Relaxed crystal structures

LuCoH4 (Cmcm), relaxed in r2SCAN:
{"group": "Cmcm", "cell": {"a": 4.231, "b": 8.287, "c": 5.572}, "sites": [["Lu", "4c", 0, 0.3125, 0.25], ["Co", "4a", 0, 0, 0], ["H", "8f", 0, 0.1935, 0.571], ["H", "8g", 0.2384, 0.0424, 0.25]]}

LuWB4 (Cmmm), relaxed in r2SCAN:
{"group": "Cmmm", "cell": {"a": 7.336, "b": 9.395, "c": 3.573}, "sites": [["Lu", "4i", 0, 0.2989, 0], ["W", "4g", 0.1706, 0, 0], ["B", "4h", 0.3779, 0, 0.5], ["B", "8q", 0.226, 0.1588, 0.5], ["B", "4j", 0, 0.093, 0.5]]}

LuCrB4 (Cmmm), relaxed in r2SCAN:
{"group": "Cmmm", "cell": {"a": 7.209, "b": 9.261, "c": 3.384}, "sites": [["Lu", "4i", 0, 0.3025, 0], ["Cr", "4g", 0.1672, 0, 0], ["B", "4h", 0.3747, 0, 0.5], ["B", "8q", 0.224, 0.1574, 0.5], ["B", "4j", 0, 0.0923, 0.5]]}

LuCrB4 (Cmmm), no spin, relaxed in r2SCAN:
{"group": "Cmmm", "cell": {"a": 7.168, "b": 9.233, "c": 3.373}, "sites": [["Lu", "4i", 0, 0.3011, 0], ["Cr", "4g", 0.1605, 0, 0], ["B", "4h", 0.3733, 0, 0.5], ["B", "8q", 0.2249, 0.157, 0.5], ["B", "4j", 0, 0.0922, 0.5]]}

LuCrO4 (I41/amd), relaxed in r2SCAN:
{"group": "I4_1/amd", "origin": 2, "cell": {"a": 7.002, "c": 6.169}, "sites": [["Lu", "4a", 0, 0.75, 0.125], ["Cr", "4b", 0, 0.25, 0.375], ["O", "16h", 0, 0.436, 0.2]]}

LuPO4 (I41/a), relaxed in r2SCAN:
{"group": "I4_1/a", "origin": 2, "cell": {"a": 4.763, "c": 11.003}, "sites": [["Lu", "4b", 0, 0.25, 0.625], ["P", "4a", 0, 0.25, 0.125], ["O", "16f", 0.1295, 0.0065, 0.1994]]}

LuFeB4 (Cmmm), relaxed in r2SCAN:
{"group": "Cmmm", "cell": {"a": 7.164, "b": 9.183, "c": 3.335}, "sites": [["Lu", "4i", 0, 0.3002, 0], ["Fe", "4g", 0.1703, 0, 0], ["B", "4h", 0.3728, 0, 0.5], ["B", "8q", 0.2239, 0.1562, 0.5], ["B", "4j", 0, 0.0919, 0.5]]}

LuW4N (I4/mmm), relaxed in r2SCAN:
{"group": "I4/mmm", "cell": {"a": 3.234, "c": 51.63}, "sites": [["Lu", "2a", 0, 0, 0], ["Lu", "4e", 0, 0, 0.4544], ["N", "2b", 0, 0, 0.5], ["N", "4e", 0, 0, 0.0458], ["W", "4e", 0, 0, 0.0862], ["W", "4e", 0, 0, 0.1447], ["W", "4e", 0, 0, 0.2047], ["W", "4e", 0, 0, 0.2651], ["W", "4e", 0, 0, 0.3256], ["W", "4e", 0, 0, 0.3866]]}
